Relaxed crystal structures

RbBaIrH6 (P63mc), relaxed in r2SCAN:
{"group": "P6_3mc", "cell": {"a": 5.692, "c": 9.256}, "sites": [["Ir", "2b", "1/3", "2/3", 0], ["Ba", "2b", "1/3", "2/3", 0.62], ["Rb", "2a", 0, 0, 0.3474], ["H", "6c", 0.1933, 0.8067, 0.1042], ["H", "6c", 0.4714, 0.5286, 0.8958]]}

CsBaIrH6 (P63mc), relaxed in r2SCAN:
{"group": "P6_3mc", "cell": {"a": 5.828, "c": 9.379}, "sites": [["Ir", "2b", "1/3", "2/3", 0], ["Ba", "2b", "1/3", "2/3", 0.6175], ["Cs", "2a", 0, 0, 0.3383], ["H", "6c", 0.1968, 0.8032, 0.1022], ["H", "6c", 0.4688, 0.5312, 0.8974]]}

RbBaIrH6 (F-43m), relaxed in PBEsol:
{"group": "F-43m", "cell": {"a": 8.072}, "sites": [["Ir", "4a", 0, 0, 0], ["Ba", "4c", 0.25, 0.25, 0.25], ["Rb", "4d", 0.75, 0.75, 0.75], ["H", "24f", 0.2081, 0, 0]]}

RbBaIrH6 (P4/nmm), relaxed in r2SCAN:
{"group": "P4/nmm", "origin": 1, "cell": {"a": 5.831, "c": 8.291}, "sites": [["Ba", "2a", 0, 0, 0], ["Rb", "2b", 0, 0, 0.5], ["Ir", "2c", 0, 0.5, 0.2191], ["H", "2c", 0, 0.5, 0.0139], ["H", "2c", 0, 0.5, 0.4185], ["H", "8j", 0.2033, 0.7033, 0.2267]]}

KBaIrH6 (P4/nmm), relaxed in r2SCAN:
{"group": "P4/nmm", "origin": 1, "cell": {"a": 5.748, "c": 8.045}, "sites": [["Ba", "2a", 0, 0, 0], ["K", "2b", 0, 0, 0.5], ["Ir", "2c", 0, 0.5, 0.2312], ["H", "2c", 0, 0.5, 0.0192], ["H", "2c", 0, 0.5, 0.4362], ["H", "8j", 0.2062, 0.7062, 0.2394]]}

RbBaIrH6 (R-3m), relaxed in r2SCAN:
{"group": "R-3m", "cell": {"a": 5.767, "c": 28.944}, "sites": [["Ir", "6c", 0, 0, 0.2577], ["Ba", "6c", 0, 0, 0.377], ["Rb", "6c", 0, 0, 0.1298], ["H", "18h", 0.8603, 0.1397, 0.2902], ["H", "18h", 0.134, 0.866, 0.2231]]}
